Relaxed point defects in Sc3Al5O12 (Ia-3d)

Each is one defect in a periodic cell, named by the atoms that it adds and removes. Nearby atoms may have rearranged, and its site needn't be the most stable one. Unless it was free, the lattice is the bulk crystal's, which may come from another functional.

One interstitial H atom (Al20HO48Sc12, net moment 0.7 μB), relaxed in r2SCAN with the lattice free:
81
Lattice="-5.851 -5.8646 5.8401 5.8258 -5.8222 -5.8228 5.8569 -5.8395 5.8711" pbc="T T T"
O 6.984 -8.108 -3.192
Al 2.885 -8.754 -2.88
Al 4.378 -5.816 -2.884
O 3.221 -4.668 -2.264
O 5.517 -6.442 -1.722
Sc 5.821 -8.73 -1.418
O 8.114 -9.061 -1.119
O 3.536 -8.435 -1.122
O 2.289 -2.58 -1.14
O 1.739 -6.163 -0.603
O 0.63 -9.904 -0.292
Al 0.007 -11.654 0.032
Al 5.805 -11.607 0.041
Sc 2.902 -10.205 0.049
Al 8.74 -10.212 0.035
Al 2.905 -7.291 0.04
Al 5.835 -5.834 0.047
Sc 2.896 -4.374 0.034
O 0.618 -4.077 0.333
O 5.185 -9.89 0.382
O 6.465 -7.583 0.364
O 1.752 -11.984 0.682
O 7.6 -11.391 0.656
O 4.074 -6.157 0.66
O 2.266 -8.423 1.213
Sc -0.025 -8.757 1.471
Al 5.815 -8.722 1.515
Al 0.01 -2.928 1.491
O 5.508 -12.347 1.751
O -0.345 -11.032 1.791
O 0.288 -6.452 1.782
O 3.248 -10.511 2.33
O 2.608 -4.669 2.314
O 9.112 -12.836 2.358
O 6.981 -9.37 2.642
O 4.644 -8.08 2.645
O -1.179 -3.557 2.601
Al 4.38 -11.697 2.937
Sc -1.487 -5.824 2.92
Al 1.431 -5.786 2.913
Al 2.895 -14.592 2.971
Sc 1.454 -11.68 2.962
Sc 7.296 -11.678 2.982
Al 2.907 -8.764 2.97
Al 8.744 -8.749 2.955
Sc 4.391 -5.838 2.962
O -1.2 -8.163 3.226
O 6.99 -13.942 3.313
O 1.145 -9.431 3.281
O 3.227 -12.836 3.592
O -3.259 -4.685 3.562
O 2.465 -7.01 3.651
O 5.521 -11.076 4.104
O 6.195 -6.472 4.139
O 0.307 -5.161 4.099
Al 5.835 -14.584 4.449
Al -0.103 -8.873 4.35
Sc 5.857 -8.738 4.424
H 1.359 -7.324 4.637
O 3.568 -9.057 4.744
O -1.758 -6.167 5.222
O 4.121 -5.502 5.247
O 1.741 -11.358 5.253
O 0.633 -7.564 5.319
O 5.186 -13.439 5.591
O -0.656 -9.924 5.587
Sc 2.909 -13.144 5.896
Al 5.828 -11.673 5.88
Al 2.897 -10.209 5.882
Al -2.922 -7.309 5.86
Sc 3.15 -7.295 6.011
O 5.251 -7.571 6.247
O 4.065 -11.346 6.513
O 3.517 -14.938 7.038
O 2.255 -9.057 7.036
O -2.299 -8.445 7.035
Sc -0.048 -8.826 7.396
O 0.313 -11.063 7.652
O 2.598 -12.844 8.16
Al 1.461 -11.693 8.809
O -1.156 -9.393 9.131
